Relaxed structures from a DFT study of an adlayer of tmeda on Ni(111)

They can include metastable forms and reference structures, such as a clean host or a free molecule. Learned potentials proposed many of the starting structures, and made any amorphous part.

A slab (C24H64N8Ni100, net moment 63.9 μB), relaxed in rev-vdW-DF2 with the first 50 atoms held:
196
Lattice="12.3637 0 0 -6.1818 10.7072 0 0 0 27.5" pbc="T T F"
Ni 0 0 6
Ni 2.473 0 6
Ni 4.946 0 6
Ni 7.418 0 6
Ni 9.891 0 6
Ni -1.236 2.141 6
Ni 1.236 2.141 6
Ni 3.709 2.141 6
Ni 6.182 2.141 6
Ni 8.655 2.141 6
Ni -2.473 4.283 6
Ni 0 4.283 6
Ni 2.473 4.283 6
Ni 4.946 4.283 6
Ni 7.418 4.283 6
Ni -3.709 6.424 6
Ni -1.236 6.424 6
Ni 1.236 6.424 6
Ni 3.709 6.424 6
Ni 6.182 6.424 6
Ni -4.946 8.566 6
Ni -2.473 8.566 6
Ni 0 8.566 6
Ni 2.473 8.566 6
Ni 4.946 8.566 6
Ni 0 1.428 8.019
Ni 2.473 1.428 8.019
Ni 4.946 1.428 8.019
Ni 7.418 1.428 8.019
Ni 9.891 1.428 8.019
Ni -1.236 3.569 8.019
Ni 1.236 3.569 8.019
Ni 3.709 3.569 8.019
Ni 6.182 3.569 8.019
Ni 8.655 3.569 8.019
Ni -2.473 5.71 8.019
Ni 0 5.71 8.019
Ni 2.473 5.71 8.019
Ni 4.946 5.71 8.019
Ni 7.418 5.71 8.019
Ni -3.709 7.852 8.019
Ni -1.236 7.852 8.019
Ni 1.236 7.852 8.019
Ni 3.709 7.852 8.019
Ni 6.182 7.852 8.019
Ni -4.946 9.993 8.019
Ni -2.473 9.993 8.019
Ni 0 9.993 8.019
Ni 2.473 9.993 8.019
Ni 4.946 9.993 8.019
Ni 3.708 0.716 10.014
Ni 6.192 0.709 10.048
Ni 11.123 0.71 10.013
Ni 4.934 2.859 10.01
Ni 7.419 2.861 10.012
Ni 9.893 2.853 10.008
Ni -1.23 4.991 10.014
Ni 1.238 4.996 10.02
Ni 6.182 5 10.019
Ni 0.009 7.143 10.01
Ni -3.711 9.276 10.018
Ni -1.235 9.277 10.011
Ni 3.711 9.276 10.021
Ni 6.186 9.267 10.018
Ni 1.235 0.726 10.055
Ni 8.635 0.707 10.057
Ni 0.018 2.84 10.064
Ni 2.45 2.844 10.063
Ni 3.701 5.016 10.059
Ni 8.66 5.014 10.06
Ni -2.482 7.128 10.053
Ni 2.491 7.136 10.065
Ni 4.936 7.125 10.066
Ni 7.441 7.123 10.072
Ni 1.241 9.303 10.063
Ni 3.703 2.142 12.006
Ni 11.103 2.135 11.998
Ni 6.165 2.176 11.984
Ni 8.655 2.168 11.996
Ni -2.452 4.265 12.001
Ni 0.002 4.281 12.018
Ni 2.455 4.273 12.008
Ni 4.942 4.286 11.997
Ni 7.41 4.289 12.01
Ni -1.206 6.414 11.988
Ni 1.231 6.425 12.006
Ni 6.196 6.419 12.019
Ni -4.943 8.566 12.022
Ni -2.47 8.579 12.002
Ni -0.007 8.566 11.996
Ni 2.469 8.588 12.02
Ni 4.946 8.574 12.017
Ni -3.704 10.69 12.004
Ni -1.261 10.706 11.993
Ni 3.698 10.703 12.002
Ni 6.162 10.681 11.991
Ni 7.382 0.048 12.258
Ni 1.215 2.1 12.287
Ni -3.664 6.413 12.279
Ni 3.707 6.446 12.276
H 12.279 0.029 14.319
H 3.891 4.301 14.325
H 6.717 2.35 14.393
H 9.616 4.357 14.354
H -1.918 7.903 14.416
H 0.928 8.92 14.399
H 2.334 0.134 14.462
N 7.189 0.296 14.482
H 5.311 1.261 14.458
H 8.921 1.475 14.522
H 11.314 1.518 14.533
N 1.047 1.804 14.514
H 0.27 3.748 14.461
H 1.758 5.619 14.458
H -1.211 6.265 14.471
N -3.331 6.355 14.528
H 5.345 7.731 14.535
H 5.425 5.145 14.593
N 3.717 6.389 14.551
H -4.331 8.206 14.633
H 7.905 4.597 14.69
H -0.613 9.708 14.664
H 3.028 10.441 14.717
H 3.139 1.69 14.78
H 1.867 7.344 14.825
C -0.136 0.994 14.856
C 6.321 1.432 14.861
C 4.368 5.113 14.899
H 7.019 6.771 14.926
C -2.013 6.908 14.877
C 8.539 0.559 15.001
C 2.245 1.091 15.006
H 1.941 3.614 15.015
C 8.912 4.943 14.978
C 2.324 6.37 15.028
H 3.799 8.427 15.005
C 0.442 9.723 14.981
C 0.947 3.159 15.112
C 7.999 7.219 15.122
C 4.445 7.547 15.145
H -0.167 0.787 15.941
H 6.282 1.545 15.959
H 4.29 4.891 15.981
H -1.893 7.012 15.975
H 8.532 0.7 16.101
H 2.166 0.9 16.091
H 2.258 6.145 16.112
H -4.219 7.33 16.21
H -1.873 10.368 16.269
H 6.63 4.107 16.39
C 9.225 4.613 16.441
C 0.403 3.293 16.536
H 9.393 3.507 16.491
C 0.594 9.382 16.464
H -0.632 2.916 16.563
C 4.85 7.366 16.618
H 0.244 8.325 16.585
H 4.076 9.937 16.587
H 0.332 4.394 16.741
H -2.18 5.074 16.726
H 5.555 6.526 16.69
H 1.662 9.375 16.735
H 3.071 3.084 16.888
H 3.966 7.098 17.248
N 5.537 8.535 17.164
C -1.543 10.156 17.294
C 7.062 4.137 17.399
N 8.223 5.015 17.432
N -0.096 10.265 17.403
C 4.617 9.612 17.483
N 1.141 2.618 17.601
H -1.912 9.139 17.569
H 7.321 3.09 17.688
C 2.468 3.179 17.801
H 5.178 10.475 17.872
H 4.159 0.18 17.962
H 2.432 4.259 18.083
H 6.292 4.506 18.094
H 7.028 7.376 18.088
C 6.319 8.178 18.339
H 3.87 9.308 18.256
H 2.982 2.633 18.606
H -0.603 2.173 18.685
H 6.887 9.056 18.684
C 0.378 2.646 18.84
C 8.799 5.04 18.768
H -2.724 5.75 18.801
C 0.338 10.008 18.766
H 1.425 10.153 18.848
H 9.175 4.04 19.09
H 0.102 8.969 19.1
H 0.204 3.684 19.209
H 5.679 7.829 19.185
H 6.022 -0.001 19.455
H 8.041 5.366 19.495
H 0.914 2.091 19.623

A slab (C24H64N8Ni100, net moment 63.9 μB), relaxed in rev-vdW-DF2 with the first 50 atoms held:
196
Lattice="12.3637 0 0 -6.1818 10.7072 0 0 0 27.5" pbc="T T F"
Ni 0 0 6
Ni 2.473 0 6
Ni 4.946 0 6
Ni 7.418 0 6
Ni 9.891 0 6
Ni -1.236 2.141 6
Ni 1.236 2.141 6
Ni 3.709 2.141 6
Ni 6.182 2.141 6
Ni 8.655 2.141 6
Ni -2.473 4.283 6
Ni 0 4.283 6
Ni 2.473 4.283 6
Ni 4.946 4.283 6
Ni 7.418 4.283 6
Ni -3.709 6.424 6
Ni -1.236 6.424 6
Ni 1.236 6.424 6
Ni 3.709 6.424 6
Ni 6.182 6.424 6
Ni -4.946 8.566 6
Ni -2.473 8.566 6
Ni 0 8.566 6
Ni 2.473 8.566 6
Ni 4.946 8.566 6
Ni 0 1.428 8.019
Ni 2.473 1.428 8.019
Ni 4.946 1.428 8.019
Ni 7.418 1.428 8.019
Ni 9.891 1.428 8.019
Ni -1.236 3.569 8.019
Ni 1.236 3.569 8.019
Ni 3.709 3.569 8.019
Ni 6.182 3.569 8.019
Ni 8.655 3.569 8.019
Ni -2.473 5.71 8.019
Ni 0 5.71 8.019
Ni 2.473 5.71 8.019
Ni 4.946 5.71 8.019
Ni 7.418 5.71 8.019
Ni -3.709 7.852 8.019
Ni -1.236 7.852 8.019
Ni 1.236 7.852 8.019
Ni 3.709 7.852 8.019
Ni 6.182 7.852 8.019
Ni -4.946 9.993 8.019
Ni -2.473 9.993 8.019
Ni 0 9.993 8.019
Ni 2.473 9.993 8.019
Ni 4.946 9.993 8.019
Ni 3.711 0.714 10.023
Ni 11.127 0.711 10.008
Ni 4.936 2.856 10.016
Ni 7.415 2.861 10.013
Ni 9.891 2.855 10.005
Ni -1.233 4.995 10.011
Ni 1.24 4.997 10.013
Ni 6.182 5 10.02
Ni 0.009 7.147 10.01
Ni -3.711 9.28 10.021
Ni -1.233 9.281 10.019
Ni 3.713 9.273 10.016
Ni 6.186 9.268 10.017
Ni 1.237 0.729 10.059
Ni 6.196 0.706 10.061
Ni 8.636 0.707 10.052
Ni 0.018 2.843 10.055
Ni 2.455 2.841 10.064
Ni 3.705 5.013 10.055
Ni 8.66 5.016 10.058
Ni -2.482 7.134 10.051
Ni 2.494 7.134 10.056
Ni 4.937 7.123 10.069
Ni 7.44 7.125 10.073
Ni 1.241 9.302 10.064
Ni 4.928 0.004 12.02
Ni 3.706 2.141 12.022
Ni 11.099 2.14 11.986
Ni 6.163 2.163 11.999
Ni 8.654 2.165 11.988
Ni -2.457 4.269 12.001
Ni -0.003 4.29 12.003
Ni 2.458 4.273 11.995
Ni 4.952 4.279 12
Ni 7.412 4.29 12.006
Ni -1.209 6.423 11.984
Ni 1.231 6.427 11.993
Ni 6.198 6.419 12.027
Ni -4.945 8.572 12.021
Ni -2.468 8.587 12.005
Ni -0.004 8.57 12.011
Ni 2.473 8.579 12.007
Ni 4.949 8.572 12.019
Ni -3.706 10.701 12.016
Ni 3.704 10.703 11.987
Ni 6.168 10.683 11.991
Ni 7.397 0.029 12.279
Ni 1.208 2.126 12.283
Ni -3.66 6.424 12.266
Ni 3.716 6.43 12.271
H 9.516 0.336 14.331
H 12.084 0.266 14.28
H 3.582 4.214 14.327
H 9.143 4.331 14.337
H 1.584 5.801 14.289
H 11.195 1.81 14.397
H 8.037 2.245 14.393
H 0.267 3.955 14.355
H -1.573 7.583 14.405
N 7.425 0.238 14.51
N 0.933 1.977 14.502
H -1.266 5.825 14.461
N 3.619 6.317 14.517
N -3.3 6.389 14.543
H 2.123 0.243 14.573
H 6.277 2.016 14.556
H 5.182 4.909 14.62
H 4.282 8.303 14.628
H -3.762 8.43 14.647
H 0.243 9.118 14.645
H 7.209 7.341 14.725
H 1.879 7.498 14.699
H 2.687 9.435 14.732
C -0.307 1.244 14.792
H 3.009 1.759 14.841
H 7.565 4.949 14.816
H -0.783 10.536 14.822
C 7.259 1.647 14.894
C 4.12 4.984 14.901
C 2.204 6.47 14.907
C -1.889 6.637 14.873
C 2.582 10.507 14.933
C 8.644 5.048 15.021
H 5.494 7.077 14.986
C 2.073 1.227 15.069
C 0.849 3.345 15.076
H 1.864 3.75 15.082
C -4.125 7.481 15.071
C 0.182 10.104 15.136
C 4.45 7.359 15.169
H 6.016 9.313 15.842
H -0.427 1.084 15.879
H 8.957 0.002 16.006
H 7.356 1.776 15.991
H 4.008 4.793 15.987
H 2.041 6.235 15.979
H -1.726 6.705 15.968
H -2.487 9.768 16.097
H 1.954 1.097 16.16
H -4.105 7.535 16.174
H 8.966 3.45 16.35
H -0.875 3.182 16.358
C 0.168 3.521 16.434
H 4.773 1.526 16.508
C 8.99 4.553 16.454
H 0.119 4.625 16.62
H -2.332 4.806 16.697
C 4.23 7.51 16.685
C 0.249 9.948 16.689
H 6.527 3.831 16.874
H 6.3 5.611 16.89
H 3.356 8.177 16.887
H 0.44 8.886 16.926
C 5.815 9.317 16.922
H 2.769 3.319 17.123
H 3.982 6.531 17.128
C -2.117 9.603 17.132
H 5.029 10.082 17.128
H 1.104 10.511 17.094
H -1.917 8.528 17.251
C 6.749 4.754 17.431
N 5.423 7.994 17.373
H 6.735 9.633 17.438
C 5.033 1.078 17.495
N -0.922 10.354 17.462
N 0.768 2.836 17.577
N 8.181 4.882 17.619
H -2.929 9.88 17.823
H 5.931 1.589 17.876
C 2.049 3.416 17.947
H 8.233 7.012 17.997
H 4.201 1.292 18.183
H 1.961 4.499 18.207
H -1.093 2.353 18.427
H 6.254 4.687 18.416
C 8.562 6.033 18.411
H -2.708 6.057 18.529
C -0.149 2.843 18.708
H 2.457 2.889 18.82
C 5.233 7.972 18.813
H -0.388 3.875 19.057
H 4.987 6.952 19.144
H 4.414 8.652 19.147
H 6.162 8.286 19.314
H 8.115 5.944 19.416
H 0.293 2.292 19.55

A slab (C24H64N8Ni100, net moment 63.9 μB), relaxed in rev-vdW-DF2 with the first 50 atoms held:
196
Lattice="12.3637 0 0 -6.1818 10.7072 0 0 0 27.5" pbc="T T F"
Ni 0 0 6
Ni 2.473 0 6
Ni 4.946 0 6
Ni 7.418 0 6
Ni 9.891 0 6
Ni -1.236 2.141 6
Ni 1.236 2.141 6
Ni 3.709 2.141 6
Ni 6.182 2.141 6
Ni 8.655 2.141 6
Ni -2.473 4.283 6
Ni 0 4.283 6
Ni 2.473 4.283 6
Ni 4.946 4.283 6
Ni 7.418 4.283 6
Ni -3.709 6.424 6
Ni -1.236 6.424 6
Ni 1.236 6.424 6
Ni 3.709 6.424 6
Ni 6.182 6.424 6
Ni -4.946 8.566 6
Ni -2.473 8.566 6
Ni 0 8.566 6
Ni 2.473 8.566 6
Ni 4.946 8.566 6
Ni 0 1.428 8.019
Ni 2.473 1.428 8.019
Ni 4.946 1.428 8.019
Ni 7.418 1.428 8.019
Ni 9.891 1.428 8.019
Ni -1.236 3.569 8.019
Ni 1.236 3.569 8.019
Ni 3.709 3.569 8.019
Ni 6.182 3.569 8.019
Ni 8.655 3.569 8.019
Ni -2.473 5.71 8.019
Ni 0 5.71 8.019
Ni 2.473 5.71 8.019
Ni 4.946 5.71 8.019
Ni 7.418 5.71 8.019
Ni -3.709 7.852 8.019
Ni -1.236 7.852 8.019
Ni 1.236 7.852 8.019
Ni 3.709 7.852 8.019
Ni 6.182 7.852 8.019
Ni -4.946 9.993 8.019
Ni -2.473 9.993 8.019
Ni 0 9.993 8.019
Ni 2.473 9.993 8.019
Ni 4.946 9.993 8.019
Ni 3.707 0.716 10.012
Ni 6.192 0.707 10.046
Ni 11.122 0.71 10.018
Ni 4.935 2.86 10.007
Ni 7.421 2.86 10.011
Ni 9.893 2.851 10.01
Ni -1.23 4.99 10.013
Ni 1.238 4.997 10.018
Ni 6.182 5 10.017
Ni 0.008 7.144 10.01
Ni -3.711 9.277 10.017
Ni -1.235 9.275 10.013
Ni 3.71 9.278 10.024
Ni 6.187 9.269 10.018
Ni 1.234 0.726 10.054
Ni 8.633 0.705 10.062
Ni 0.017 2.838 10.065
Ni 2.451 2.845 10.061
Ni 3.702 5.018 10.057
Ni 8.662 5.014 10.058
Ni -2.482 7.128 10.053
Ni 2.493 7.139 10.063
Ni 4.939 7.126 10.064
Ni 7.442 7.123 10.073
Ni 1.239 9.303 10.066
Ni 9.877 0 12.016
Ni 3.708 2.144 12.003
Ni 11.105 2.134 12.008
Ni 6.162 2.171 11.976
Ni 8.657 2.161 12.001
Ni -2.455 4.261 11.998
Ni 0.004 4.279 12.013
Ni 2.458 4.277 12.006
Ni 4.946 4.286 11.994
Ni 7.411 4.29 12.001
Ni -1.209 6.416 11.985
Ni 1.232 6.425 12.002
Ni 6.201 6.42 12.02
Ni -4.942 8.566 12.024
Ni -2.473 8.576 12.002
Ni -0.006 8.565 12.005
Ni 2.464 8.593 12.023
Ni 4.946 8.579 12.011
Ni -3.704 10.69 12
Ni -1.263 10.705 11.991
Ni 6.164 10.685 11.995
Ni 7.374 0.036 12.275
Ni 1.227 2.106 12.284
Ni -3.668 6.412 12.294
Ni 3.711 6.449 12.262
H 3.746 4.333 14.345
H -1.541 7.489 14.326
H -6.017 10.676 14.337
H 5.705 1.954 14.367
H 7.428 2.419 14.351
H 0.183 3.71 14.426
H 9.178 4.245 14.351
H -1.248 5.723 14.387
H 5.492 7.581 14.443
H -1.012 10.187 14.377
H 2.549 0.284 14.486
N 7.077 0.35 14.53
N 1.128 1.842 14.509
H 1.72 5.808 14.48
N 3.735 6.435 14.507
H 11.431 1.36 14.565
H 5.34 5.07 14.581
N -3.273 6.317 14.555
H 9.13 0.759 14.694
H 3.233 1.908 14.727
H 1.958 7.545 14.718
H -3.778 8.354 14.716
C 6.692 1.743 14.815
H 7.602 4.869 14.842
C -1.843 6.549 14.814
C 0.031 0.926 14.873
C 4.285 5.123 14.893
H 4.043 8.475 14.867
H 0.261 9.104 14.937
H 2.494 9.763 14.938
C 2.392 1.25 14.996
H 1.848 3.736 15.005
C 8.684 4.968 15.031
C 2.347 6.554 14.992
C 0.901 3.191 15.093
H 7.255 7.219 15.052
C 4.577 7.533 15.058
C -0.136 10.124 15.051
C 8.382 0.091 15.15
C -4.04 7.399 15.199
H 6.659 1.939 15.905
H -1.635 6.651 15.896
H 0.04 0.723 15.959
H 4.199 4.946 15.983
H 2.351 1.09 16.09
H 2.278 6.406 16.089
H 8.359 0.26 16.246
H -3.821 7.46 16.279
H 4.232 9.986 16.41
H 4.814 0.456 16.5
H -0.685 2.845 16.517
C 0.322 3.292 16.507
H 9.062 3.448 16.503
C 9.045 4.565 16.466
C 4.954 7.376 16.54
C -0.599 10.374 16.499
H 5.662 6.541 16.636
H 6.434 4.287 16.655
H 0.175 4.386 16.702
H -2.29 4.884 16.686
H 0.542 8.009 16.781
H 2.988 3.27 16.907
H 6.416 0.039 17.141
N 5.616 8.556 17.09
N -1.19 9.17 17.081
H 4.058 7.111 17.156
C 4.68 9.636 17.346
N 8.176 5.092 17.524
N 1.085 2.674 17.59
C 6.943 4.327 17.628
C -0.166 8.269 17.58
H -2.968 10.104 17.699
C 2.365 3.328 17.809
H 5.211 10.483 17.804
H -0.625 7.336 17.942
H 7.13 3.277 17.956
H 3.858 9.326 18.037
H 2.25 4.405 18.081
H 7.078 7.422 18.085
C -2.16 9.483 18.117
C 6.345 8.213 18.303
H 6.263 4.799 18.355
H 0.416 8.717 18.422
H -2.608 8.552 18.497
H -0.645 2.121 18.647
H 2.903 2.824 18.627
H -2.598 5.739 18.739
H 6.881 9.1 18.674
C 0.3 2.659 18.814
C 8.863 5.113 18.807
H -1.709 10.026 18.982
H 9.171 4.096 19.144
H 5.669 7.855 19.118
H 0.051 3.686 19.173
H 0.858 2.146 19.611
H 8.203 5.538 19.578
